Relaxed point defects in Mg2Al3InTe4Se4 (P2)

Each is one defect in a periodic cell, named by the atoms that it adds and removes. Nearby atoms may have rearranged, and its site needn't be the most stable one. Unless it was free, the lattice is the bulk crystal's, which may come from another functional.

Al in place of one Se atom (Al13In4Mg8Se15Te16, charge -2, atomic moments summing to 0.4 μB), loosely relaxed in r2SCAN+rVV10:
56
Lattice="0.1186 0 12.1702 0.0593 11.407 6.0851 -11.7978 0 5.8626" pbc="T T T"
Al -2.931 0.194 3.005
Te -1.272 1.707 4.418
Mg -5.871 0.029 5.957
In -2.882 3.205 6.107
Al -0.201 6.026 6.057
Se -7.061 4.565 7.343
Te -4.332 7.635 7.376
Te -10.331 1.622 7.619
Te -4.495 1.667 7.73
Se -1.403 4.663 7.666
Se -1.433 10.126 7.83
Mg -8.622 6.019 8.779
Al -8.736 0.023 8.948
Al -5.841 8.974 9.041
Al -2.848 0.139 9.099
Mg -3.062 5.925 9.201
Al 0.077 8.839 9.208
Al -10.868 4.821 9.996
Te -7.199 1.573 10.304
Te -1.373 1.719 10.497
Se -4.767 4.514 10.459
Se -4.243 10.12 10.453
Te -7.404 7.657 10.662
Te -1.397 7.458 10.906
In -9.093 3.333 11.456
Mg -11.663 0.027 12.023
Al -5.931 5.904 11.979
Mg -5.722 0.104 12.101
Mg 0.044 0.056 12.162
In -2.691 3.751 12.222
Se -7.365 4.493 13.271
Te -10.299 7.52 13.339
Te -4.294 7.422 13.427
Te -10.296 1.8 13.625
Se -7.34 10.012 13.605
Te -4.274 1.758 13.759
Se -1.408 10.116 13.792
Se -0.554 4.639 14.265
Al -8.748 0.228 14.998
Mg -8.803 5.807 14.953
Al -5.777 8.854 15.034
Mg -2.62 5.988 15.184
Te -7.067 1.744 16.344
Se -10.144 10.078 16.404
Se -4.304 10.125 16.442
Se -10.354 4.59 16.703
Se -4.286 4.619 16.662
Te -7.296 7.486 16.667
Te -1.502 7.879 16.92
In -8.657 3.168 18.095
Al -5.663 5.995 18.071
Al -11.543 5.997 18.263
Te -10.03 7.814 19.397
Se -7.228 10.193 19.788
Al -11.633 8.99 21.113
Se -10.073 10.219 22.489

Al in place of one Te atom (Al13In4Mg8Se16Te15, charge +1), relaxed in r2SCAN+rVV10:
56
Lattice="0.1186 0 12.1702 0.0593 11.407 6.0851 -11.7978 0 5.8626" pbc="T T T"
Al -2.927 0.166 2.943
Te -1.142 1.702 4.199
In -2.832 3.286 5.868
Mg -6.003 0.124 5.953
Se -7.144 4.556 7.337
Te -4.312 7.62 7.322
Se -1.197 4.566 7.44
Te -4.394 1.761 7.573
Se -1.415 10.12 7.788
Al -10.429 2.388 8.697
Mg -8.588 5.983 8.862
Al -2.864 0.186 8.974
Mg -2.853 5.941 8.999
Al -5.799 8.974 9.011
Al -8.923 0.271 9.187
Te -6.997 1.705 10.318
Te -1.268 1.732 10.402
Se -10.183 4.457 10.374
Se -4.294 10.236 10.438
Se -4.476 4.625 10.58
Te -1.477 7.621 10.737
Te -7.329 7.66 10.676
Al -11.685 5.938 11.849
Al -5.771 6.054 12.036
Mg -5.728 0.006 12.109
In -8.52 3.14 12.089
In -2.897 3.221 12.123
Al 0.066 6.003 12.087
Te -10.13 7.515 13.269
Te -4.292 7.734 13.39
Te -10.33 1.73 13.635
Se -1.238 4.631 13.6
Se -7.022 4.657 13.558
Se -1.373 10.13 13.756
Se -7.456 10.291 13.765
Te -4.457 1.754 13.891
Al -11.643 8.837 14.978
Al -8.766 0.205 15.097
Mg -8.729 5.902 15.1
Mg -2.879 6.04 15.065
Al -5.85 9.022 15.066
Se -4.189 10.168 16.44
Se -10.462 4.592 16.517
Se -10.113 9.966 16.452
Se -4.407 4.628 16.598
Te -7.51 1.831 16.681
Te -7.269 7.613 16.742
Te -1.301 7.591 16.803
Mg -0.399 10.839 17.733
Mg -11.585 11.378 18.005
Al -5.736 5.993 18.108
In -9.243 3.294 18.491
Te -10.092 7.506 19.346
Se -7.268 10.193 19.828
Al -11.582 8.864 20.939
Se -10.095 10.047 22.417

Al in place of one Te atom (Al13In4Mg8Se16Te15, charge +3), relaxed in r2SCAN+rVV10:
56
Lattice="0.1186 0 12.1702 0.0593 11.407 6.0851 -11.7978 0 5.8626" pbc="T T T"
Al -2.948 0.16 2.908
Te -1.169 1.772 4.169
In -2.852 3.321 5.921
Mg -5.888 0.097 5.964
Al 0.043 6.058 6.034
In -9.336 3.214 6.444
Te -4.341 7.581 7.321
Se -7.208 4.524 7.461
Se -1.194 4.6 7.456
Te -4.362 1.747 7.611
Se -1.479 10.084 7.762
Al -11.32 3.344 8.449
Mg -8.593 6.115 8.871
Al -2.822 0.167 8.987
Mg -2.859 5.933 9.009
Al -5.776 8.989 9.008
Te -7.109 1.715 10.158
Te -1.201 1.704 10.421
Se -10.321 4.672 10.362
Se -4.236 10.212 10.44
Se -4.442 4.557 10.569
Te -1.453 7.611 10.745
Te -7.272 7.677 10.705
Mg -11.646 0.114 11.975
In -8.677 3.129 11.966
Al -5.748 5.986 12.012
Mg -5.722 0.055 12.063
In -2.89 3.128 12.097
Te -10.11 7.519 13.298
Se -7.092 4.569 13.433
Te -4.143 7.57 13.364
Se -1.19 4.684 13.638
Te -10.332 1.8 13.703
Se -7.253 9.97 13.672
Se -1.37 10.152 13.699
Te -4.488 1.783 13.902
Al -11.689 8.806 14.915
Al -8.751 0.206 15.113
Mg -8.721 5.802 15.076
Al -5.639 8.815 15.079
Mg -2.916 6.008 15.25
Al -8.313 11.059 15.434
Se -10.241 10.146 16.341
Se -4.163 10.163 16.458
Se -10.407 4.519 16.605
Se -4.49 4.568 16.652
Te -7.244 7.549 16.699
Te -7.532 1.77 16.811
Te -1.32 7.69 16.797
Mg -0.354 10.797 17.755
Al -11.617 6.066 17.909
Al -5.797 5.938 18.184
Te -10.036 7.605 19.286
Se -7.232 10.245 19.823
Al -11.579 8.899 20.894
Se -10.072 10.027 22.392

Al in place of one Te atom (Al13In4Mg8Se16Te15, charge +5), relaxed in r2SCAN+rVV10:
56
Lattice="0.1186 0 12.1702 0.0593 11.407 6.0851 -11.7978 0 5.8626" pbc="T T T"
Al -3.063 0.109 2.861
Al -0.25 3.662 3.292
Te -1.387 1.656 4.406
In -3 3.384 6.101
Al -0.037 6.116 6.113
Te -4.255 7.635 7.341
Se -7.094 4.561 7.454
Se -1.198 4.589 7.524
Te -4.437 1.714 7.721
Se -1.466 10.128 7.794
Mg -8.649 6.093 8.831
Al -2.806 0.132 9
Al -5.801 8.942 8.999
Mg -2.865 5.933 9.052
Al 0.076 8.824 9.102
Te -7.113 1.715 10.161
Te -1.164 1.678 10.395
Se -10.349 4.681 10.441
Se -4.224 10.119 10.437
Se -4.479 4.542 10.547
Te -7.313 7.617 10.677
Te -1.424 7.545 10.803
Mg -5.712 0.022 12.047
In -2.968 3.003 11.981
Al -5.765 5.971 12.003
Mg -11.585 0.058 12.099
In -8.608 3.028 12.067
Mg -5.729 11.368 12.142
Te -10.16 7.649 13.237
Te -4.165 7.589 13.316
Se -7.103 4.594 13.467
Se -1.186 4.635 13.604
Se -7.299 9.948 13.675
Se -1.388 10.102 13.699
Te -10.345 1.82 13.787
Te -4.529 1.807 13.878
Mg -8.735 5.984 14.937
Al -8.759 0.098 14.994
Al -5.641 8.822 15.064
Mg -2.986 6.043 15.212
Al -8.321 11.043 15.462
Se -10.276 10.193 16.35
Te -7.147 1.538 16.478
Se -10.38 4.546 16.487
Se -4.151 10.131 16.458
Se -4.51 4.584 16.662
Te -7.249 7.581 16.699
Te -1.362 7.68 16.782
In -8.39 3.564 17.747
Mg -0.335 10.781 17.778
Al -11.504 6.08 17.948
Al -5.7 6.063 18.172
Te -9.981 7.663 19.278
Se -7.232 10.144 19.739
Al -11.584 8.882 20.908
Se -10.055 10.011 22.39

Al in place of one Te atom (Al13In4Mg8Se16Te15, charge -1), relaxed in r2SCAN+rVV10:
56
Lattice="0.1186 0 12.1702 0.0593 11.407 6.0851 -11.7978 0 5.8626" pbc="T T T"
Al -2.883 0.105 2.947
Te -1.095 1.668 4.151
Mg -5.993 0.125 5.937
In -2.754 3.238 5.88
In -9.253 3.269 6.361
Se -7.125 4.633 7.408
Te -4.296 7.635 7.359
Se -1.2 4.609 7.477
Te -4.411 1.766 7.563
Al -10.705 1.522 7.732
Se -1.531 9.997 7.701
Mg -8.693 5.963 8.935
Al -2.897 0.191 9
Mg -2.855 5.938 9.038
Al -5.81 8.964 9.038
Al -8.927 0.245 9.051
Te -7.101 1.707 10.34
Te -1.324 1.796 10.311
Se -10.319 4.603 10.479
Se -4.297 10.216 10.451
Se -4.495 4.638 10.61
Te -7.349 7.662 10.697
Te -1.463 7.617 10.766
Al -11.66 6.018 11.91
In -8.67 3.228 12.013
Mg -5.779 0.06 12.113
In -2.866 3.226 12.109
Al 0.116 6.03 12.119
Al -5.795 6.053 12.067
Mg -0.068 0.119 12.154
Te -10.149 7.612 13.332
Te -4.257 7.664 13.442
Se -7.08 4.644 13.54
Se -1.192 4.609 13.588
Te -10.333 1.729 13.658
Se -1.4 10.148 13.78
Se -7.354 10.228 13.756
Te -4.406 1.735 13.889
Al -11.691 8.92 14.997
Al -8.771 0.206 15.127
Mg -8.731 5.956 15.09
Mg -2.798 5.982 15.106
Al -5.795 8.999 15.094
Se -10.113 9.983 16.477
Se -4.202 10.183 16.487
Te -7.425 1.842 16.616
Se -10.382 4.652 16.557
Se -4.369 4.617 16.652
Te -7.242 7.612 16.765
Te -1.344 7.584 16.848
Mg -11.595 11.392 18.02
Al -5.707 6.001 18.15
Te -10.131 7.582 19.441
Se -7.27 10.19 19.851
Al -11.645 8.946 21.063
Se -10.176 10.182 22.499

Al in place of one Te atom (Al13In4Mg8Se16Te15, charge -3), relaxed in r2SCAN+rVV10:
56
Lattice="0.1186 0 12.1702 0.0593 11.407 6.0851 -11.7978 0 5.8626" pbc="T T T"
Al -2.888 0.323 2.826
Te -1.252 1.759 4.343
In -2.892 3.197 6.058
Al 0.04 5.914 6.154
Se -7.169 4.491 7.286
Te -4.391 7.604 7.421
Te -10.378 1.652 7.57
Se -1.408 4.659 7.628
Te -4.38 1.493 7.679
Se -1.417 10.138 7.715
Al -8.801 0.16 9.042
Al -6.045 8.978 9.079
Mg -8.323 5.886 9.241
Al -0.007 8.907 9.208
Mg -3.335 5.799 9.354
Se -4.2 10.249 10.2
Te -7.199 1.809 10.295
Se -9.895 9.939 10.298
Se -5.749 5.36 10.356
Te -1.16 1.427 10.512
Se -10.354 4.571 10.598
Al -7.803 8.05 10.682
Te -1.51 7.506 10.8
In -2.855 3.691 11.462
Mg -11.557 11.234 11.938
Mg -11.729 0.056 11.991
Mg -5.656 0.245 12.042
Mg -5.792 11.19 11.955
In -8.713 3.261 12.141
Al 0.085 5.969 12.264
Al -6.504 6.547 12.265
Te -10.271 7.584 13.422
Te -4.334 7.596 13.482
Te -4.194 1.981 13.568
Se -1.218 4.536 13.612
Se -7.22 4.69 13.731
Te -10.34 1.711 13.77
Se -1.238 9.958 13.82
Se -7.352 10.13 13.777
Al -8.618 0.121 14.943
Mg -2.777 5.917 15.097
Mg -8.877 5.942 15.188
Al -5.758 8.927 15.162
Al -2.655 11.399 15.172
Te -7.037 1.65 16.357
Se -10.185 10.112 16.44
Se -4.204 10.125 16.54
Se -10.475 4.527 16.6
Se -4.381 4.595 16.689
Te -7.296 7.586 16.787
Te -1.292 7.557 16.864
In -8.714 3.159 17.981
Al -5.711 5.99 18.145
Te -9.991 7.373 19.462
Se -7.215 10.258 19.549
Al -11.449 8.742 21.069

Al in place of one Te atom (Al13In4Mg8Se16Te15, charge +2, atomic moments summing to 0.4 μB), relaxed in r2SCAN+rVV10:
56
Lattice="0.1186 0 12.1702 0.0593 11.407 6.0851 -11.7978 0 5.8626" pbc="T T T"
Al -2.947 0.135 2.924
Te -1.176 1.693 4.228
Mg -5.939 0.077 5.944
In -2.862 3.322 5.888
Te -4.318 7.598 7.313
Se -7.135 4.57 7.379
Se -1.208 4.575 7.456
Te -4.386 1.748 7.573
Se -1.433 10.079 7.802
Al -10.705 2.645 8.663
Mg -8.595 6.046 8.859
Al -2.861 0.18 8.988
Mg -2.862 5.94 9.022
Al -5.798 8.97 8.992
Al -8.86 0.257 9.102
Te -7.083 1.804 10.231
Te -1.234 1.677 10.43
Se -10.24 4.543 10.374
Se -4.266 10.186 10.432
Se -4.419 4.589 10.627
Te -7.307 7.661 10.687
Te -1.441 7.58 10.776
Al -11.738 5.992 11.884
Mg -11.656 0.004 11.972
Al -5.756 6.027 12.037
Mg -5.782 0.068 12.052
In -8.596 3.174 12.076
In -2.827 3.179 12.158
Te -10.129 7.511 13.293
Te -4.278 7.7 13.402
Se -7.037 4.628 13.538
Te -10.34 1.759 13.676
Se -1.119 4.562 13.675
Se -7.451 10.254 13.711
Se -1.385 10.122 13.754
Te -4.464 1.751 13.885
Al -11.651 8.824 14.989
Al -8.766 0.19 15.088
Mg -8.728 5.86 15.1
Mg -2.851 6.015 15.085
Al -5.846 8.998 15.062
Se -10.14 10.089 16.401
Se -4.23 10.189 16.44
Se -10.421 4.524 16.572
Se -4.43 4.621 16.582
Te -7.439 1.793 16.662
Te -7.299 7.614 16.729
Te -1.317 7.641 16.799
Mg -0.429 10.727 17.72
Al -11.67 5.976 17.979
Al -5.751 6.001 18.085
In -9.084 3.242 18.464
Te -10.063 7.56 19.308
Se -7.259 10.212 19.808
Al -11.569 8.874 20.925
Se -10.074 10.03 22.416

Al in place of one Te atom (Al13In4Mg8Se16Te15, charge +4, atomic moments summing to 0.4 μB), loosely relaxed in r2SCAN+rVV10:
56
Lattice="0.1186 0 12.1702 0.0593 11.407 6.0851 -11.7978 0 5.8626" pbc="T T T"
Al -3.03 0.122 2.903
Al -0.638 4.053 3.614
Te -1.328 1.618 4.353
In -2.935 3.307 6.022
Al 0.006 6.076 6.094
Te -4.256 7.626 7.338
Se -7.111 4.558 7.447
Se -1.207 4.582 7.51
Te -4.429 1.73 7.719
Se -1.481 10.119 7.787
Mg -8.679 6.057 8.859
Al -2.816 0.133 8.988
Mg -2.859 5.921 9.041
Al -5.805 8.932 8.996
Al 0.083 8.858 9.098
Te -7.11 1.719 10.188
Te -1.167 1.643 10.398
Se -4.249 10.12 10.43
Se -4.47 4.536 10.547
Se -10.304 4.677 10.483
Te -7.302 7.598 10.67
Te -1.417 7.562 10.77
In -2.904 3.045 12
Al -5.745 5.968 12.007
Mg -5.701 0.025 12.053
Mg -11.614 0.07 12.065
In -8.632 3.073 12.052
Mg -5.721 11.385 12.149
Te -10.178 7.662 13.247
Te -4.161 7.574 13.351
Se -7.084 4.594 13.474
Se -1.199 4.634 13.512
Se -7.293 9.966 13.684
Se -1.38 10.101 13.7
Te -10.332 1.796 13.767
Te -4.482 1.793 13.862
Mg -8.723 6.003 14.914
Al -8.745 0.098 14.988
Al -5.646 8.818 15.071
Mg -2.923 5.981 15.205
Al -8.324 11.07 15.462
Se -10.361 4.558 16.449
Se -10.24 10.16 16.385
Te -7.147 1.548 16.474
Se -4.152 10.126 16.458
Se -4.508 4.571 16.671
Te -7.24 7.564 16.707
Te -1.329 7.686 16.787
In -8.398 3.561 17.733
Mg -0.385 10.705 17.733
Al -11.548 6.049 17.922
Al -5.688 6.041 18.174
Te -10.009 7.605 19.281
Se -7.23 10.132 19.727
Al -11.571 8.883 20.902
Se -10.042 10.012 22.381

Al in place of one Te atom (Al13In4Mg8Se16Te15, charge -2, atomic moments summing to 0.3 μB), loosely relaxed in r2SCAN+rVV10:
56
Lattice="0.1186 0 12.1702 0.0593 11.407 6.0851 -11.7978 0 5.8626" pbc="T T T"
Al -2.926 0.289 2.847
Te -1.279 1.725 4.348
In -2.857 3.239 6.044
Al 0.04 5.948 6.154
Se -7.168 4.475 7.231
Te -4.378 7.595 7.416
Te -10.394 1.661 7.571
Se -1.372 4.671 7.631
Se -1.452 10.104 7.748
Te -4.331 1.607 7.752
Al -8.808 0.155 9.003
Al -6.026 8.998 9.02
Mg -8.31 5.816 9.196
Al -0.002 8.905 9.231
Mg -3.323 5.781 9.377
Te -7.205 1.8 10.273
Se -5.853 5.429 10.287
Se -9.899 9.933 10.318
Se -4.259 10.238 10.254
Te -1.151 1.418 10.536
Se -10.305 4.636 10.598
Te -1.471 7.491 10.842
Al -7.713 8.129 10.789
In -2.836 3.662 11.492
Mg -11.726 0.038 11.985
Mg -5.662 0.224 12.01
Mg -11.584 11.211 11.983
Mg -5.713 11.404 12.027
In -8.74 3.21 12.128
Al -6.541 6.426 12.307
Te -10.268 7.605 13.424
Te -4.387 7.575 13.418
Te -4.212 1.945 13.568
Se -1.202 4.518 13.629
Se -7.322 10.169 13.702
Te -10.37 1.701 13.783
Se -7.241 4.614 13.752
Se -1.246 9.954 13.82
Al -8.631 0.115 14.943
Mg -2.793 5.92 15.062
Al -5.767 8.935 15.117
Mg -8.883 5.938 15.184
Al -2.645 11.405 15.179
Te -7.047 1.668 16.33
Se -10.159 10.108 16.435
Se -4.206 10.107 16.509
Se -10.484 4.527 16.593
Se -4.373 4.596 16.667
Te -7.292 7.597 16.757
Te -1.313 7.559 16.853
In -8.737 3.139 17.957
Al -5.705 5.993 18.111
Al -11.672 5.944 18.161
Te -9.945 7.38 19.518
Se -7.233 10.248 19.536
Al -11.463 8.752 21.084

In in place of one Se atom (Al12In5Mg8Se15Te16, charge +3), relaxed in r2SCAN+rVV10:
56
Lattice="0.1186 0 12.1702 0.0593 11.407 6.0851 -11.7978 0 5.8626" pbc="T T T"
Al -2.941 0.145 2.942
Te -1.35 1.693 4.431
Mg -5.864 0.03 5.971
In -3.003 3.243 6.058
Al -0.348 6.317 6.428
Se -7.024 4.531 7.35
Te -4.325 7.607 7.374
Te -10.333 1.737 7.597
Se -1.299 4.545 7.61
Se -1.436 10.152 7.721
Te -4.508 1.69 7.75
Mg -8.229 6.396 8.492
Al -8.768 0.139 9.015
Al -5.807 8.982 9.047
Al -2.875 0.137 9.075
Mg -2.941 5.958 9.135
In -11.257 4.004 9.492
Te -7.11 1.79 10.241
Te -1.26 1.746 10.379
Se -4.228 10.146 10.437
Se -4.52 4.573 10.629
Te -7.355 7.654 10.728
Te -1.427 7.622 10.781
Mg -11.675 0.015 12.012
Mg -5.767 0.019 12.06
In -2.87 3.163 12.092
Al -5.761 6.04 12.057
Mg 0.071 0.091 12.155
In -8.294 2.861 12.426
Te -10.184 7.626 13.297
Te -4.25 7.684 13.408
Se -1.22 4.636 13.612
Se -7.032 4.711 13.633
Se -7.359 10.14 13.7
Te -4.438 1.741 13.842
Te -10.369 1.76 13.778
Se -1.386 10.127 13.826
Al -11.69 8.971 15.016
Al -8.754 0.114 15.107
Mg -8.792 5.977 15.093
Mg -2.912 5.968 15.091
Al -5.788 8.948 15.1
Te -7.118 1.703 16.371
Se -10.118 10.135 16.433
Se -4.218 10.123 16.509
Se -10.383 4.58 16.582
Se -4.43 4.565 16.615
Te -7.297 7.616 16.767
Te -1.462 7.616 16.808
In -8.653 3.27 18.031
Al -11.671 6.022 17.993
Al -5.68 6.014 18.055
Te -10.193 7.615 19.435
Se -7.278 10.136 19.798
Al -11.635 8.98 21.127
Se -10.09 10.123 22.563

In in place of one Se atom (Al12In5Mg8Se15Te16, charge -1), loosely relaxed in r2SCAN+rVV10:
56
Lattice="0.1186 0 12.1702 0.0593 11.407 6.0851 -11.7978 0 5.8626" pbc="T T T"
Al -2.893 0.157 3.005
Te -1.291 1.73 4.416
Mg -5.886 0.018 5.988
In -2.96 3.19 6.096
Al -0.197 5.754 6.073
Se -6.991 4.542 7.305
Te -4.318 7.632 7.371
Te -10.357 1.724 7.656
Se -1.451 4.54 7.724
Se -1.447 10.153 7.719
Te -4.537 1.671 7.773
Mg -8.613 5.914 8.687
Al -8.738 0.113 8.994
Al -2.86 0.14 9.085
Al -5.847 8.919 9.057
Mg -3.008 5.972 9.165
In -10.885 4.628 9.734
Te -7.253 1.646 10.412
Te -1.252 1.745 10.408
Se -4.262 10.135 10.438
Te -7.391 7.52 10.65
Se -4.58 4.582 10.654
Te -1.424 7.601 10.782
In -8.951 3.646 11.769
Mg -11.62 0.032 12.003
Mg -5.824 0.033 12.08
In -2.87 3.223 12.104
Al -5.859 5.973 12.154
Te -10.309 7.406 13.258
Te -4.26 7.627 13.42
Te -10.253 1.756 13.647
Se -7.082 4.536 13.587
Se -1.191 4.63 13.618
Se -7.367 10.064 13.655
Te -4.398 1.704 13.846
Se -1.373 10.144 13.825
Al -11.699 8.859 14.927
Al -8.771 0.177 15.03
Mg -8.719 5.92 15.003
Al -5.772 8.95 15.083
Mg -2.755 6.052 15.16
Se -10.167 10.08 16.329
Te -7.117 1.696 16.392
Se -4.231 10.135 16.51
Se -10.325 4.626 16.63
Se -4.332 4.606 16.626
Te -7.277 7.599 16.735
Te -1.438 7.724 16.929
Mg -11.673 0.086 18.04
Al -5.653 6.02 18.043
In -8.669 3.22 18.09
Al -11.638 6.055 18.054
Te -10.118 7.734 19.382
Se -7.26 10.124 19.829
Al -11.643 8.948 21.139
Se -10.074 10.155 22.524

In in place of one Se atom (Al12In5Mg8Se15Te16, charge -3), relaxed in r2SCAN+rVV10:
56
Lattice="0.1186 0 12.1702 0.0593 11.407 6.0851 -11.7978 0 5.8626" pbc="T T T"
Al -2.909 0.214 3.011
Te -1.24 1.695 4.428
Mg -5.865 0.008 5.954
In -2.87 3.194 6.088
Al -0.198 6.013 6.075
Se -7.004 4.573 7.276
Te -4.318 7.64 7.365
Te -10.32 1.633 7.613
Te -4.488 1.654 7.716
Se -1.433 4.658 7.679
Se -1.428 10.13 7.833
Mg -8.485 6.139 8.67
Al -8.727 0.039 8.952
Al -5.801 8.993 9.048
Al -2.851 0.119 9.104
Mg -3.118 5.896 9.216
Al 0.068 8.849 9.226
In -10.587 5.01 9.966
Te -7.187 1.544 10.335
Se -4.938 4.535 10.358
Te -1.426 1.691 10.534
Se -4.208 10.134 10.455
Te -7.391 7.744 10.658
Te -1.42 7.442 10.888
In -9.196 3.172 11.561
Al -6.009 5.896 11.952
Mg -11.659 0.007 12.064
Mg -5.697 0.089 12.109
Mg 0.042 0.057 12.166
In -2.772 3.85 12.157
Se -7.393 4.489 13.288
Te -4.325 7.391 13.408
Te -10.315 7.521 13.374
Se -7.352 10.016 13.601
Te -10.324 1.693 13.776
Te -4.264 1.756 13.761
Se -1.42 10.09 13.805
Se -0.597 4.657 14.227
Mg -8.808 5.806 14.959
Al -5.785 8.847 15.01
Al -8.743 0.148 15.073
Mg -2.595 6.002 15.16
Te -7.071 1.72 16.361
Se -10.149 10.105 16.398
Se -4.31 10.096 16.428
Se -4.252 4.614 16.621
Se -10.359 4.607 16.711
Te -7.289 7.491 16.659
Te -1.512 7.872 16.934
Al -5.622 6 18.017
In -8.657 3.187 18.092
Al -11.555 6.014 18.283
Te -10.047 7.891 19.333
Se -7.211 10.181 19.802
Al -11.634 8.964 21.125
Se -10.084 10.149 22.551

In in place of one Se atom (Al12In5Mg8Se15Te16, charge +2, atomic moments summing to 0.5 μB), relaxed in r2SCAN+rVV10:
56
Lattice="0.1186 0 12.1702 0.0593 11.407 6.0851 -11.7978 0 5.8626" pbc="T T T"
Al -2.915 0.148 2.932
Te -1.322 1.639 4.48
Mg -5.859 0.032 6.001
In -2.994 3.199 6.077
Al -0.289 6.187 6.275
Se -6.991 4.543 7.364
Te -4.307 7.604 7.398
Se -1.278 4.518 7.59
Te -10.334 1.828 7.703
Se -1.408 10.168 7.696
Te -4.514 1.698 7.791
Mg -8.133 6.483 8.446
Al -8.732 0.142 9.026
Al -2.865 0.141 9.104
Mg -2.911 5.928 9.131
Al -5.767 8.984 9.091
In -11.314 4.025 9.756
Te -7.155 1.724 10.322
Te -1.244 1.776 10.382
Se -4.188 10.162 10.461
Se -4.52 4.583 10.626
Te -7.333 7.661 10.743
Te -1.412 7.603 10.774
In -8.885 3.313 11.835
Mg -5.825 0.058 12.108
In -2.884 3.168 12.095
Al -5.817 5.978 12.099
Mg 0.119 0.174 12.189
Te -10.201 7.545 13.265
Te -4.284 7.638 13.424
Se -7.168 4.546 13.464
Se -1.199 4.613 13.622
Te -10.304 1.731 13.702
Se -7.365 10.109 13.689
Te -4.431 1.748 13.874
Se -1.404 10.103 13.85
Mg -8.716 5.904 15.02
Al -11.682 8.929 14.975
Al -8.728 0.16 15.065
Mg -2.853 5.986 15.097
Al -5.784 8.955 15.116
Te -7.103 1.711 16.408
Se -10.123 10.102 16.386
Se -4.24 10.151 16.54
Se -10.339 4.593 16.593
Se -4.374 4.57 16.619
Te -7.286 7.572 16.754
Te -1.493 7.674 16.857
Al -11.659 6.005 18.005
In -8.642 3.272 18.068
Al -5.643 6.006 18.055
Mg -11.565 11.359 18.144
Te -10.214 7.595 19.496
Se -7.249 10.101 19.838
Al -11.642 9.006 21.177
Se -10.075 10.182 22.567

In in place of one Se atom (Al12In5Mg8Se15Te16, charge -2, atomic moments summing to 0.4 μB), loosely relaxed in r2SCAN+rVV10:
56
Lattice="0.1186 0 12.1702 0.0593 11.407 6.0851 -11.7978 0 5.8626" pbc="T T T"
Al -2.885 0.15 3.059
Te -1.24 1.781 4.355
Mg -5.881 0.018 5.989
Al -0.068 5.857 6.016
In -2.871 3.222 6.08
Se -7.037 4.576 7.341
Te -4.332 7.632 7.379
Te -10.348 1.616 7.57
Te -4.497 1.699 7.73
Se -1.39 4.627 7.677
Se -1.448 10.141 7.757
Mg -8.73 5.879 8.791
Al -8.734 0.101 8.994
Al -2.863 0.149 9.069
Al -5.871 8.917 9.066
Mg -2.989 5.966 9.151
In -10.927 4.511 9.78
Te -7.235 1.648 10.383
Te -1.264 1.732 10.415
Se -4.289 10.113 10.449
Se -4.6 4.588 10.62
Te -7.409 7.528 10.648
Te -1.438 7.59 10.81
In -9.03 3.606 11.704
Mg -11.629 0.106 12.01
Mg 0.106 0.007 12.138
Mg -5.819 0.057 12.081
In -2.88 3.253 12.098
Al -5.887 5.963 12.131
Te -10.286 7.498 13.332
Te -4.267 7.581 13.433
Se -7.13 4.522 13.539
Se -1.178 4.601 13.628
Te -10.24 1.763 13.691
Se -7.35 10.057 13.659
Te -4.376 1.698 13.847
Se -1.382 10.165 13.792
Al -8.766 0.163 15.041
Mg -8.727 5.907 14.994
Al -11.695 8.892 14.997
Al -5.766 8.933 15.084
Mg -2.719 6.036 15.184
Al 0.142 8.941 15.233
Te -7.118 1.695 16.404
Se -10.16 10.12 16.39
Se -4.237 10.147 16.497
Se -10.325 4.615 16.63
Se -4.323 4.611 16.648
Te -7.274 7.582 16.732
Te -1.446 7.775 16.92
In -8.671 3.22 18.111
Al -11.637 6.039 18.064
Al -5.664 6.009 18.068
Te -10.116 7.722 19.367
Se -7.261 10.13 19.812
Se -10.073 10.111 22.495

In in place of one Te atom (Al12In5Mg8Se16Te15, charge +1), relaxed in r2SCAN+rVV10:
56
Lattice="0.1186 0 12.1702 0.0593 11.407 6.0851 -11.7978 0 5.8626" pbc="T T T"
Al -2.977 0.188 2.995
Te -1.227 1.716 4.255
In -2.851 3.312 5.92
Mg -5.997 0.159 5.986
Se -7.142 4.595 7.324
Te -4.302 7.659 7.34
Se -1.21 4.617 7.466
Te -4.414 1.791 7.632
Se -1.397 10.193 7.857
In -10.407 2.224 8.437
Mg -8.624 5.964 8.894
Al -2.855 0.202 8.982
Mg -2.874 5.959 9.022
Al -5.827 8.981 9.021
Al -8.865 0.122 9.227
Te -7.063 1.72 10.318
Se -10.244 4.536 10.424
Te -1.237 1.678 10.45
Se -4.338 10.237 10.46
Se -4.479 4.607 10.585
Te -7.342 7.648 10.679
Te -1.508 7.636 10.769
Mg -11.686 0.015 11.934
Al -11.682 5.988 11.881
Al -5.775 6.043 12.034
Mg -5.752 0.026 12.105
In -8.607 3.189 12.074
In -2.886 3.2 12.121
Al 0.058 6.01 12.075
Te -10.156 7.605 13.277
Te -4.27 7.704 13.391
Se -7.046 4.656 13.545
Se -1.221 4.618 13.59
Te -10.364 1.753 13.657
Se -1.383 10.13 13.759
Se -7.422 10.237 13.759
Te -4.48 1.765 13.887
Mg -8.718 5.976 15.048
Al -11.67 8.853 15.021
Al -8.78 0.211 15.073
Mg -2.855 6.03 15.071
Al -5.808 8.996 15.069
Se -10.489 4.667 16.413
Se -4.194 10.192 16.445
Se -10.136 9.945 16.529
Te -7.442 1.831 16.603
Se -4.398 4.655 16.618
Te -7.259 7.634 16.743
Te -1.305 7.637 16.811
Mg -0.511 10.663 17.691
Al -5.715 6.036 18.116
In -9.151 3.398 18.285
Te -10.088 7.485 19.344
Se -7.287 10.189 19.816
Al -11.568 8.867 20.92
Se -10.102 10.06 22.404
